Relaxed structures from a DFT study of Ge on Ga's site at the I1 stacking fault on (0001) in GaN (P63mc)

They can include metastable forms and reference structures, such as a clean host or a free molecule. Learned potentials proposed many of the starting structures, and made any amorphous part.

A guest at one site (Ga107GeN108, charge +1), relaxed in r2SCAN:
216
Lattice="9.551 -5.5143 0 0 11.0286 0 -1.5918 0.9191 23.3344" pbc="T T T"
Ga 3.183 -0.001 -0.002
Ga 6.367 0 -0.002
Ga 1.591 2.757 -0.002
Ga 4.775 2.757 -0.002
Ga 6.367 5.514 -0.002
Ga 1.591 8.271 -0.002
N 4.775 -2.758 1.954
N 7.958 -2.757 1.953
N -0.001 -0.001 1.954
N 3.183 -0.001 1.954
N 6.367 0 1.954
N 1.591 2.757 1.955
N 4.775 2.757 1.954
N 7.959 2.757 1.954
N -0.001 5.514 1.953
N 3.183 5.514 1.954
N 6.367 5.514 1.954
N 1.591 8.271 1.954
Ga 6.367 -3.676 2.587
Ga 1.591 -0.919 2.587
Ga 4.775 -0.92 2.587
Ga 7.959 -0.919 2.587
Ga -0.002 1.837 2.585
Ga 3.184 1.837 2.585
Ga 6.367 1.838 2.587
Ga 1.591 4.596 2.585
Ga 4.775 4.595 2.587
Ga 7.959 4.595 2.587
Ga -0.001 7.352 2.587
Ga 3.183 7.352 2.587
N 6.367 -3.676 4.547
N 1.591 -0.919 4.548
N 4.774 -0.919 4.547
N 7.959 -0.92 4.547
N -0.002 1.837 4.546
N 3.184 1.837 4.546
N 6.366 1.838 4.547
N 1.591 4.596 4.546
N 4.775 4.595 4.548
N 7.959 4.595 4.547
N -0.001 7.351 4.546
N 3.183 7.351 4.547
Ga 4.775 -2.758 5.177
Ga 7.958 -2.757 5.176
Ga 3.183 -0.001 5.176
Ga 6.366 0 5.176
Ga 1.591 2.757 5.163
Ga 4.776 2.757 5.176
Ga 7.959 2.757 5.177
Ga -0.001 5.514 5.176
Ga 3.184 5.514 5.176
Ga 6.367 5.514 5.176
Ga 1.591 8.27 5.176
Ga -0.001 11.028 5.176
N 4.775 -2.758 7.138
N 7.962 -2.759 7.142
N 0 0.003 7.142
N 3.182 0.003 7.142
N 6.367 -0.001 7.135
N 1.591 2.757 7.129
N 4.771 2.755 7.142
N 7.959 2.757 7.138
N 0.002 5.511 7.142
N 3.18 5.511 7.142
N 6.366 5.514 7.135
N 1.591 8.272 7.135
Ga 0.004 1.84 7.746
Ga 3.179 1.84 7.746
Ga 1.591 4.59 7.746
Ga 4.777 -0.919 7.766
Ga 7.956 -0.918 7.767
Ga 6.368 1.836 7.766
Ga 4.777 4.596 7.767
Ga 7.957 4.595 7.766
Ga 0 7.353 7.766
Ga 3.182 7.353 7.766
Ga 6.366 7.351 7.766
Ga 1.591 10.106 7.767
N 6.378 -3.675 9.725
N 4.768 -0.911 9.725
N 7.957 -0.918 9.725
N 6.356 1.84 9.725
N 0.054 1.869 9.745
N 3.13 1.869 9.745
N 1.592 4.533 9.745
N 4.777 4.596 9.725
N 7.966 4.604 9.725
N 0.003 7.342 9.725
N 3.179 7.342 9.725
N 1.591 10.107 9.725
Ga 4.775 -2.758 10.363
Ga 7.947 -2.743 10.373
Ga 3.177 -0.018 10.373
Ga 6.362 0.002 10.368
Ge 1.592 2.757 10.364
Ga 4.788 2.771 10.373
Ga 7.959 2.757 10.363
Ga -0.019 5.517 10.373
Ga 3.202 5.518 10.373
Ga 6.372 5.517 10.368
Ga 1.591 8.266 10.367
Ga 0.006 11.01 10.373
N 4.775 -2.757 12.313
N 7.96 -2.759 12.316
N -0.002 0.001 12.316
N 3.185 0.001 12.316
N 6.368 -0.001 12.316
N 1.592 2.757 12.25
N 4.774 2.755 12.316
N 7.959 2.757 12.313
N 0.002 5.514 12.316
N 3.181 5.514 12.316
N 6.366 5.513 12.317
N 1.592 8.272 12.316
Ga 6.363 -1.837 12.968
Ga 1.592 0.898 12.965
Ga 4.779 0.916 12.969
Ga 7.956 0.922 12.968
Ga -0.018 3.686 12.965
Ga 3.202 3.686 12.965
Ga 6.371 3.677 12.968
Ga 1.592 6.438 12.969
Ga 4.778 6.436 12.968
Ga 7.955 6.431 12.969
Ga -0.001 9.186 12.968
Ga 3.184 9.186 12.968
N 3.183 -1.837 14.912
N 6.368 -1.839 14.912
N 1.591 0.925 14.901
N 4.776 0.918 14.912
N 7.96 0.918 14.912
N 0.005 3.672 14.901
N 3.177 3.672 14.901
N 6.366 3.675 14.912
N 1.591 6.433 14.912
N 4.774 6.432 14.912
N 7.958 6.433 14.912
N 0 9.191 14.912
Ga 4.775 -2.758 15.561
Ga 7.959 -2.759 15.558
Ga -0.002 0 15.558
Ga 3.184 0 15.558
Ga 6.368 -0.001 15.561
Ga 1.591 2.757 15.564
Ga 4.775 2.755 15.558
Ga 7.959 2.757 15.561
Ga 0.001 5.514 15.558
Ga 3.182 5.515 15.558
Ga 6.366 5.513 15.56
Ga 1.591 8.272 15.561
N 4.775 -2.758 17.506
N 7.96 -2.757 17.504
N 0.001 0 17.504
N 3.182 0 17.504
N 6.367 0 17.506
N 1.592 2.757 17.505
N 4.774 2.758 17.504
N 7.959 2.757 17.506
N 0 5.512 17.504
N 3.183 5.512 17.504
N 6.367 5.514 17.506
N 1.592 8.271 17.506
Ga 7.959 -4.595 18.15
Ga 3.183 -1.838 18.151
Ga 6.367 -1.839 18.151
Ga 1.592 0.918 18.153
Ga 4.775 0.919 18.15
Ga 7.959 0.918 18.151
Ga -0.001 3.676 18.153
Ga 3.184 3.676 18.153
Ga 6.367 3.676 18.151
Ga 1.592 6.432 18.15
Ga 4.775 6.433 18.151
Ga 0 9.19 18.151
N 7.959 -4.596 20.1
N 3.183 -1.838 20.1
N 6.367 -1.839 20.1
N 1.591 0.919 20.101
N 4.775 0.919 20.1
N 7.959 0.918 20.1
N 0 3.676 20.101
N 3.183 3.676 20.101
N 6.367 3.676 20.1
N 1.591 6.433 20.1
N 4.775 6.433 20.1
N 0 9.19 20.1
Ga 4.775 -2.758 20.742
Ga 7.959 -2.758 20.742
Ga -0.001 0 20.742
Ga 3.184 0 20.742
Ga 6.367 0 20.741
Ga 1.591 2.757 20.743
Ga 4.775 2.756 20.742
Ga 7.959 2.757 20.742
Ga 0 5.514 20.742
Ga 3.183 5.514 20.742
Ga 6.367 5.514 20.742
Ga 1.591 8.271 20.741
N 4.775 -2.758 22.694
N 7.959 -2.758 22.695
N 0 0 22.695
N 3.183 0 22.695
N 6.367 0 22.694
N 1.591 2.757 22.695
N 4.775 2.757 22.695
N 7.959 2.757 22.694
N 0 5.514 22.695
N 3.183 5.514 22.695
N 6.367 5.514 22.694
N 1.591 8.271 22.694
Ga 3.183 -1.839 23.332
Ga 6.367 -1.838 23.332
Ga -1.592 0.918 23.332
Ga 7.958 0.919 23.332
Ga 6.367 3.676 23.332
Ga 1.592 6.433 23.332

A guest at one site (Ga107GeN108, charge +1), relaxed in r2SCAN:
216
Lattice="9.551 -5.5143 0 0 11.0286 0 -1.5918 0.9191 23.3344" pbc="T T T"
Ga 4.775 -2.758 0
Ga 7.959 -2.757 -0.001
Ga 0 0 0
Ga 3.184 0 0.001
Ga 6.368 0 0
Ga 1.592 2.757 0
Ga 4.776 2.757 0
Ga 7.959 2.757 -0.001
Ga 0 5.514 -0.001
Ga 3.184 5.514 -0.001
Ga 6.367 5.514 -0.001
Ga 1.592 8.271 0
N 4.776 -2.757 1.952
N 7.959 -2.757 1.952
N 0 0 1.952
N 3.184 0 1.953
N 6.367 0 1.952
N 1.592 2.757 1.952
N 4.776 2.757 1.952
N 7.959 2.757 1.952
N 0 5.514 1.952
N 3.184 5.514 1.952
N 6.367 5.514 1.952
N 1.592 8.271 1.952
Ga 6.367 -3.676 2.589
Ga 1.592 -0.919 2.59
Ga 4.776 -0.919 2.589
Ga 7.959 -0.919 2.589
Ga 0 1.838 2.589
Ga 3.184 1.838 2.59
Ga 6.368 1.838 2.59
Ga 1.592 4.595 2.589
Ga 4.776 4.595 2.589
Ga 7.959 4.595 2.589
Ga 0 7.352 2.589
Ga 3.184 7.352 2.59
N 6.367 -3.676 4.545
N 1.592 -0.919 4.546
N 4.776 -0.919 4.545
N 7.959 -0.919 4.545
N 0 1.838 4.546
N 3.184 1.838 4.546
N 6.368 1.838 4.545
N 1.592 4.595 4.545
N 4.776 4.596 4.545
N 7.959 4.595 4.545
N 0 7.352 4.545
N 3.184 7.352 4.546
Ga 4.775 -2.757 5.179
Ga 7.958 -2.757 5.177
Ga 0 0 5.177
Ga 3.184 0 5.177
Ga 6.367 0 5.179
Ga 1.592 2.758 5.177
Ga 4.777 2.758 5.177
Ga 7.96 2.757 5.179
Ga 0 5.514 5.178
Ga 3.184 5.514 5.179
Ga 6.368 5.514 5.179
Ga 1.592 8.27 5.177
N 4.775 -2.756 7.138
N 7.958 -2.757 7.136
N 0 0 7.138
N 3.184 0 7.138
N 6.366 0 7.138
N 1.592 2.757 7.138
N 4.777 2.758 7.136
N 7.96 2.758 7.138
N 0.001 5.513 7.138
N 3.183 5.513 7.138
N 6.369 5.514 7.138
N 1.592 8.27 7.136
Ga 6.367 -3.676 7.767
Ga 4.775 -0.919 7.769
Ga 7.958 -0.919 7.767
Ga -0.002 1.839 7.761
Ga 3.186 1.839 7.761
Ga 6.369 1.839 7.767
Ga 1.592 4.595 7.768
Ga 4.777 4.596 7.767
Ga 7.96 4.596 7.769
Ga 0 7.351 7.767
Ga 3.184 7.351 7.767
Ga 1.592 10.107 7.761
N 6.365 -3.674 9.727
N 4.769 -0.915 9.737
N 7.956 -0.918 9.727
N -0.002 1.839 9.728
N 3.186 1.839 9.728
N 6.37 1.841 9.727
N 1.592 4.587 9.737
N 4.779 4.596 9.727
N 7.967 4.599 9.737
N 0.001 7.349 9.727
N 3.183 7.349 9.727
N 1.592 10.107 9.728
Ga 0.006 0.003 10.336
Ga 3.178 0.003 10.337
Ga 1.592 2.75 10.336
Ga 7.953 -2.754 10.354
Ga 6.367 0.004 10.357
Ga 4.782 2.761 10.354
Ga 7.963 2.756 10.357
Ga -0.003 5.512 10.356
Ga 3.187 5.512 10.357
Ga 6.368 5.518 10.357
Ga 1.592 8.264 10.354
Ga 4.772 8.27 10.357
N 7.956 -2.756 12.315
N 4.767 -2.749 12.316
N 0.053 0.03 12.338
N 3.131 0.03 12.339
N 6.356 0.003 12.317
N 1.592 2.696 12.338
N 4.779 2.759 12.315
N 7.968 2.765 12.317
N 0.003 5.503 12.317
N 3.181 5.503 12.317
N 6.379 5.518 12.317
N 1.592 8.268 12.314
Ga 7.947 -4.579 12.97
Ga 6.362 -1.835 12.963
Ge 1.592 0.919 12.961
Ga 4.788 0.935 12.971
Ga 7.959 0.919 12.961
Ga -0.02 3.678 12.97
Ga 3.204 3.678 12.97
Ga 6.374 3.68 12.963
Ga 1.592 6.426 12.963
Ga 4.776 6.433 12.961
Ga 0.008 9.171 12.971
Ga 3.176 9.171 12.971
N 1.592 0.919 14.847
N 7.96 -4.594 14.911
N 6.367 -1.838 14.911
N 4.775 0.92 14.911
N 7.959 0.919 14.909
N -0.001 3.674 14.911
N 3.185 3.674 14.911
N 6.368 3.676 14.911
N 1.592 6.433 14.91
N 4.776 6.433 14.909
N 0.002 9.19 14.911
N 3.182 9.19 14.911
Ga 4.779 -2.76 15.56
Ga 7.955 -2.755 15.564
Ga 3.201 -0.011 15.557
Ga 6.371 -0.002 15.56
Ga 1.592 2.778 15.557
Ga 4.78 2.759 15.564
Ga 7.956 2.754 15.56
Ga -0.001 5.518 15.56
Ga 3.185 5.518 15.559
Ga 6.364 5.513 15.56
Ga 1.592 8.266 15.564
Ga -0.018 11.018 15.558
N 4.775 -2.757 17.504
N 7.959 -2.757 17.505
N 0.006 0.003 17.493
N 3.178 0.003 17.493
N 6.367 0 17.504
N 1.592 2.75 17.493
N 4.776 2.757 17.505
N 7.96 2.758 17.504
N 0 5.513 17.504
N 3.184 5.513 17.504
N 6.369 5.514 17.504
N 1.592 8.27 17.505
Ga 7.959 -4.595 18.151
Ga 6.366 -1.838 18.153
Ga 1.592 0.919 18.156
Ga 4.776 0.92 18.151
Ga 7.959 0.919 18.153
Ga -0.001 3.676 18.151
Ga 3.185 3.676 18.151
Ga 6.369 3.677 18.153
Ga 1.592 6.431 18.153
Ga 4.776 6.433 18.153
Ga 0.001 9.189 18.151
Ga 3.183 9.189 18.151
N 7.961 -4.596 20.097
N 3.184 -1.837 20.096
N 6.368 -1.839 20.099
N 1.592 0.919 20.098
N 4.774 0.918 20.096
N 7.959 0.919 20.099
N 0.002 3.675 20.096
N 3.182 3.675 20.096
N 6.367 3.676 20.099
N 1.592 6.433 20.099
N 4.776 6.433 20.099
N 0 9.192 20.096
Ga 4.776 -2.757 20.743
Ga 7.96 -2.758 20.743
Ga 0 0 20.745
Ga 3.184 0 20.745
Ga 6.367 0 20.743
Ga 1.592 2.757 20.745
Ga 4.775 2.757 20.743
Ga 7.959 2.757 20.743
Ga 0 5.514 20.743
Ga 3.184 5.514 20.743
Ga 6.368 5.514 20.744
Ga 1.592 8.272 20.743
N 4.775 -2.757 22.692
N 7.959 -2.757 22.692
N 0 0 22.693
N 3.184 0 22.693
N 6.367 0 22.692
N 1.592 2.757 22.693
N 4.775 2.757 22.692
N 7.96 2.757 22.692
N 0 5.514 22.692
N 3.184 5.514 22.692
N 6.368 5.514 22.692
N 1.592 8.271 22.692

A guest at one site (Ga107GeN108, charge +1), relaxed in r2SCAN:
216
Lattice="9.551 -5.5143 0 0 11.0286 0 -1.5918 0.9191 23.3344" pbc="T T T"
N 4.776 -2.757 1.953
N 7.96 -2.758 1.953
N 0 0 1.954
N 3.184 -0.001 1.952
N 6.367 0 1.954
N 1.591 2.758 1.952
N 4.777 2.758 1.952
N 7.959 2.757 1.953
N 0.001 5.514 1.953
N 3.184 5.514 1.954
N 6.367 5.514 1.953
N 1.591 8.272 1.953
Ga 6.367 -3.676 2.583
Ga 1.591 -0.92 2.582
Ga 4.776 -0.92 2.582
Ga 7.96 -0.919 2.582
Ga -0.001 1.838 2.582
Ga 3.184 1.838 2.569
Ga 6.368 1.838 2.582
Ga 1.592 4.596 2.582
Ga 4.776 4.596 2.582
Ga 7.959 4.595 2.582
Ga 0 7.352 2.583
Ga 3.184 7.353 2.582
N 6.367 -3.676 4.544
N 1.595 -0.917 4.549
N 4.773 -0.917 4.549
N 7.959 -0.919 4.542
N 0.004 1.839 4.549
N 3.184 1.838 4.536
N 6.364 1.839 4.549
N 1.593 4.592 4.549
N 4.775 4.592 4.549
N 7.96 4.595 4.542
N 0 7.352 4.544
N 3.184 7.352 4.542
Ga 7.959 -2.756 5.173
Ga 3.184 0.004 5.152
Ga 6.37 -0.002 5.174
Ga 1.596 2.755 5.153
Ga 4.772 2.755 5.153
Ga 7.96 2.758 5.173
Ga -0.001 5.514 5.173
Ga 3.184 5.517 5.174
Ga 6.369 5.514 5.173
Ga 1.593 8.27 5.173
Ga 4.775 8.27 5.173
Ga -0.003 11.027 5.174
N 7.971 -2.76 7.131
N 4.772 -2.746 7.131
N 6.371 -0.002 7.131
N 7.948 2.755 7.131
N 0.008 5.506 7.131
N 3.184 5.518 7.131
N 6.36 5.505 7.131
N 1.596 8.283 7.131
N -0.003 11.027 7.131
N 3.184 0.062 7.152
N 1.646 2.726 7.152
N 4.722 2.726 7.152
Ga 6.367 -3.676 7.772
Ga 4.796 -0.922 7.782
Ga 7.965 -0.922 7.777
Ga -0.012 1.822 7.782
Ge 3.184 1.838 7.772
Ga 6.38 1.822 7.782
Ga 1.6 4.614 7.782
Ga 4.768 4.614 7.782
Ga 7.954 4.592 7.777
Ga 0 7.352 7.772
Ga 3.184 7.359 7.777
Ga 1.572 10.107 7.782
N 6.367 -3.676 9.72
N 1.591 -0.917 9.723
N 4.777 -0.917 9.723
N 7.96 -0.92 9.724
N 0.001 1.836 9.723
N 3.184 1.838 9.658
N 6.367 1.836 9.723
N 1.594 4.595 9.723
N 4.774 4.595 9.723
N 7.959 4.595 9.724
N 0 7.352 9.72
N 3.184 7.353 9.724
Ga 7.955 -2.756 10.371
Ga 3.184 -0.021 10.367
Ga 6.372 -0.003 10.375
Ga 1.574 2.768 10.368
Ga 4.794 2.768 10.368
Ga 7.963 2.758 10.371
Ga -0.003 5.517 10.371
Ga 3.184 5.519 10.375
Ga 6.37 5.517 10.371
Ga 1.591 8.268 10.371
Ga 4.777 8.268 10.371
Ga -0.004 11.026 10.375
N 4.776 -2.755 12.317
N 7.961 -2.759 12.317
N 3.184 0.008 12.305
N 6.368 -0.001 12.319
N 1.598 2.753 12.305
N 4.769 2.753 12.305
N 7.958 2.756 12.317
N 0.002 5.514 12.317
N 3.184 5.515 12.319
N 6.365 5.514 12.317
N 1.591 8.273 12.317
N -0.001 11.028 12.319
Ga 3.184 -1.837 12.964
Ga 6.369 -1.839 12.969
Ga 1.59 0.918 12.966
Ga 4.778 0.918 12.966
Ga 7.961 0.918 12.969
Ga 0.001 3.676 12.965
Ga 3.184 3.679 12.966
Ga 6.367 3.676 12.965
Ga 1.592 6.435 12.969
Ga 4.776 6.435 12.969
Ga 7.958 6.433 12.969
Ga -0.001 9.19 12.969
N 7.959 -4.596 14.914
N 3.184 -1.836 14.91
N 6.368 -1.838 14.914
N 1.592 0.919 14.911
N 4.775 0.919 14.911
N 7.96 0.918 14.914
N 0.002 3.675 14.91
N 3.184 3.676 14.911
N 6.365 3.675 14.91
N 1.592 6.434 14.914
N 4.775 6.434 14.914
N -0.001 9.19 14.914
Ga 4.775 -2.756 15.558
Ga 7.96 -2.757 15.558
Ga 0 0 15.558
Ga 3.184 0.001 15.559
Ga 6.368 0 15.558
Ga 1.592 2.757 15.559
Ga 4.775 2.757 15.559
Ga 7.958 2.757 15.558
Ga 0.001 5.514 15.558
Ga 3.184 5.515 15.558
Ga 6.367 5.514 15.558
Ga 1.592 8.272 15.558
N 4.775 -2.757 17.507
N 7.96 -2.757 17.507
N 0 0 17.507
N 3.184 0 17.507
N 6.367 0 17.507
N 1.592 2.757 17.507
N 4.775 2.757 17.507
N 7.959 2.757 17.507
N 0 5.514 17.507
N 3.184 5.514 17.507
N 6.367 5.514 17.507
N 1.592 8.272 17.507
Ga 7.959 -4.595 18.148
Ga 3.184 -1.838 18.149
Ga 6.367 -1.838 18.148
Ga 1.592 0.919 18.149
Ga 4.776 0.919 18.149
Ga 7.959 0.919 18.148
Ga 0 3.676 18.149
Ga 3.184 3.676 18.149
Ga 6.367 3.676 18.149
Ga 1.592 6.433 18.148
Ga 4.776 6.433 18.148
Ga 0 9.19 18.148
N 7.959 -4.595 20.101
N 3.184 -1.838 20.101
N 6.367 -1.838 20.101
N 1.592 0.919 20.102
N 4.776 0.919 20.101
N 7.959 0.919 20.101
N 0 3.676 20.102
N 3.184 3.676 20.102
N 6.367 3.676 20.101
N 1.592 6.434 20.101
N 4.776 6.433 20.101
N 0 9.19 20.101
Ga 4.776 -2.757 20.739
Ga 7.959 -2.757 20.738
Ga 0 0 20.738
Ga 3.184 0 20.739
Ga 6.368 0 20.739
Ga 1.592 2.757 20.739
Ga 4.776 2.757 20.739
Ga 7.959 2.757 20.739
Ga 0 5.515 20.738
Ga 3.184 5.515 20.738
Ga 6.367 5.514 20.739
Ga 1.592 8.272 20.739
N 4.776 -2.757 22.695
N 7.959 -2.757 22.694
N 0 0 22.694
N 3.184 0 22.695
N 6.367 0 22.695
N 1.592 2.757 22.696
N 4.776 2.757 22.695
N 7.959 2.757 22.695
N 0 5.515 22.694
N 3.184 5.515 22.694
N 6.367 5.514 22.695
N 1.592 8.271 22.695
Ga 3.184 -1.838 23.328
Ga 6.367 -1.838 23.328
Ga -1.592 0.919 23.328
Ga 1.592 0.918 23.326
Ga 4.776 0.919 23.328
Ga -0.001 3.677 23.326
Ga 3.185 3.677 23.326
Ga 6.368 3.676 23.328
Ga -1.592 6.434 23.328
Ga 1.592 6.433 23.328
Ga 4.775 6.434 23.328
Ga 0 9.19 23.328

A guest at one site (Ga107GeN108, charge +1), relaxed in r2SCAN:
216
Lattice="9.551 -5.5143 0 0 11.0286 0 -1.5918 0.9191 23.3344" pbc="T T T"
Ga 4.776 -2.757 0.002
Ga 7.96 -2.757 0.002
Ga 0.001 0 0.001
Ga 3.184 -0.001 0.003
Ga 6.367 0 0.001
Ga 1.592 2.757 0.003
Ga 4.776 2.757 0.003
Ga 7.959 2.757 0.002
Ga 0.001 5.514 0.002
Ga 3.184 5.513 0.001
Ga 6.368 5.514 0.002
Ga 1.592 8.271 0.002
N 0.001 0 1.95
N 6.368 0 1.95
N 3.184 5.514 1.95
N 4.776 -2.757 1.95
N 7.96 -2.758 1.95
N 3.184 0 1.951
N 1.593 2.757 1.951
N 4.776 2.757 1.951
N 7.959 2.757 1.95
N 0.001 5.514 1.951
N 6.367 5.514 1.95
N 1.592 8.272 1.95
Ga 6.368 -3.676 2.592
Ga 1.592 -0.919 2.592
Ga 4.776 -0.919 2.592
Ga 7.96 -0.919 2.592
Ga 0 1.838 2.592
Ga 3.184 1.838 2.593
Ga 6.368 1.838 2.592
Ga 1.592 4.595 2.592
Ga 4.776 4.595 2.592
Ga 7.96 4.595 2.592
Ga 0 7.352 2.592
Ga 3.184 7.352 2.592
N 6.368 -3.676 4.544
N 1.592 -0.919 4.545
N 4.776 -0.919 4.545
N 7.959 -0.919 4.544
N 0 1.838 4.545
N 3.184 1.838 4.545
N 6.368 1.838 4.545
N 1.592 4.595 4.545
N 4.776 4.595 4.544
N 7.96 4.595 4.544
N 0 7.352 4.544
N 3.184 7.352 4.544
Ga 4.776 -2.757 5.182
Ga 7.959 -2.757 5.181
Ga 0 -0.001 5.181
Ga 3.184 -0.001 5.182
Ga 6.368 0 5.182
Ga 1.592 2.757 5.182
Ga 4.776 2.757 5.182
Ga 7.96 2.757 5.182
Ga 0 5.514 5.181
Ga 3.184 5.514 5.181
Ga 6.368 5.514 5.182
Ga 1.592 8.271 5.182
N 4.776 -2.757 7.138
N 7.959 -2.757 7.137
N 0 -0.001 7.137
N 3.184 -0.001 7.137
N 6.368 0 7.138
N 1.592 2.757 7.138
N 4.776 2.757 7.137
N 7.96 2.757 7.138
N 0 5.514 7.137
N 3.184 5.514 7.137
N 6.368 5.514 7.138
N 1.592 8.271 7.138
Ga 6.368 -3.676 7.771
Ga 1.592 -0.919 7.77
Ga 4.776 -0.919 7.771
Ga 7.96 -0.919 7.77
Ga -0.001 1.837 7.769
Ga 3.185 1.837 7.769
Ga 6.368 1.838 7.771
Ga 1.592 4.596 7.769
Ga 4.776 4.595 7.77
Ga 7.96 4.595 7.771
Ga 0 7.352 7.771
Ga 3.184 7.352 7.771
N 6.368 -3.676 9.731
N 1.592 -0.919 9.73
N 4.775 -0.919 9.731
N 7.96 -0.919 9.73
N -0.001 1.837 9.729
N 3.185 1.837 9.729
N 6.367 1.839 9.731
N 1.592 4.596 9.729
N 4.776 4.595 9.73
N 7.961 4.595 9.731
N 0 7.351 9.731
N 3.185 7.351 9.731
Ga 1.592 2.757 10.344
Ga 4.776 -2.757 10.359
Ga 7.959 -2.757 10.357
Ga 0.001 -0.001 10.357
Ga 3.184 -0.001 10.358
Ga 6.367 0 10.358
Ga 4.777 2.757 10.357
Ga 7.96 2.757 10.359
Ga 0 5.514 10.357
Ga 3.185 5.514 10.357
Ga 6.368 5.514 10.358
Ga 1.592 8.271 10.358
N 4.776 -2.757 12.322
N 7.963 -2.756 12.327
N 0.003 0.002 12.327
N 3.181 0.002 12.327
N 6.367 0 12.32
N 1.592 2.757 12.314
N 4.772 2.758 12.327
N 7.96 2.757 12.322
N 0.001 5.51 12.327
N 3.183 5.51 12.327
N 6.368 5.514 12.32
N 1.592 8.271 12.32
Ga 1.592 0.923 12.934
Ga 0.004 3.674 12.934
Ga 3.18 3.674 12.934
Ga 6.367 -1.837 12.954
Ga 4.778 0.917 12.955
Ga 7.958 0.919 12.954
Ga 6.369 3.677 12.954
Ga 1.592 6.436 12.955
Ga 4.777 6.433 12.954
Ga 7.957 6.432 12.955
Ga 0.001 9.189 12.954
Ga 3.183 9.189 12.954
N 3.18 -1.827 14.912
N 6.379 -1.841 14.912
N 4.779 0.917 14.912
N 7.967 0.91 14.912
N 1.592 0.981 14.933
N 0.055 3.645 14.933
N 3.13 3.645 14.933
N 6.356 3.673 14.912
N 1.592 6.436 14.912
N 4.768 6.424 14.912
N 7.957 6.431 14.912
N 0.004 9.201 14.912
Ga 4.776 -2.758 15.552
Ga 7.947 -2.773 15.563
Ga 3.204 -0.003 15.563
Ga 6.373 -0.004 15.557
Ga 4.788 2.741 15.563
Ge 1.592 2.757 15.553
Ga 7.96 2.757 15.552
Ga 0.008 5.533 15.563
Ga 3.177 5.533 15.563
Ga 6.362 5.511 15.557
Ga 1.592 8.278 15.557
Ga -0.02 11.025 15.563
N 1.592 2.757 17.438
N 4.776 -2.758 17.501
N 7.961 -2.759 17.503
N -0.001 0.001 17.503
N 3.185 0.001 17.503
N 6.368 -0.001 17.504
N 4.775 2.755 17.503
N 7.96 2.757 17.501
N 0.002 5.514 17.503
N 3.182 5.514 17.503
N 6.367 5.514 17.504
N 1.592 8.272 17.504
Ga 1.592 0.898 18.15
Ga 6.364 -1.837 18.153
Ga 4.78 0.916 18.157
Ga 7.957 0.921 18.153
Ga -0.018 3.686 18.15
Ga 3.202 3.686 18.15
Ga 6.372 3.677 18.153
Ga 1.592 6.438 18.157
Ga 4.779 6.436 18.153
Ga 7.956 6.431 18.157
Ga 0 9.186 18.153
Ga 3.185 9.186 18.153
N 7.959 -4.596 20.098
N 3.184 -1.837 20.097
N 6.369 -1.839 20.097
N 1.592 0.925 20.086
N 4.777 0.918 20.098
N 7.961 0.918 20.097
N 0.006 3.673 20.086
N 3.178 3.673 20.086
N 6.367 3.675 20.097
N 1.592 6.434 20.098
N 4.775 6.432 20.097
N 0 9.191 20.097
Ga 4.776 -2.757 20.746
Ga 7.959 -2.759 20.744
Ga -0.001 0 20.744
Ga 3.185 0 20.744
Ga 6.369 -0.001 20.746
Ga 1.592 2.757 20.749
Ga 4.776 2.756 20.744
Ga 7.96 2.757 20.746
Ga 0.001 5.515 20.744
Ga 3.183 5.515 20.744
Ga 6.367 5.513 20.746
Ga 1.592 8.273 20.746
N 4.776 -2.757 22.691
N 7.961 -2.757 22.689
N 0.002 0.001 22.689
N 3.183 0.001 22.689
N 6.368 0 22.691
N 1.592 2.757 22.69
N 4.775 2.758 22.689
N 7.96 2.757 22.691
N 0 5.512 22.689
N 3.184 5.512 22.689
N 6.368 5.514 22.691
N 1.592 8.271 22.691
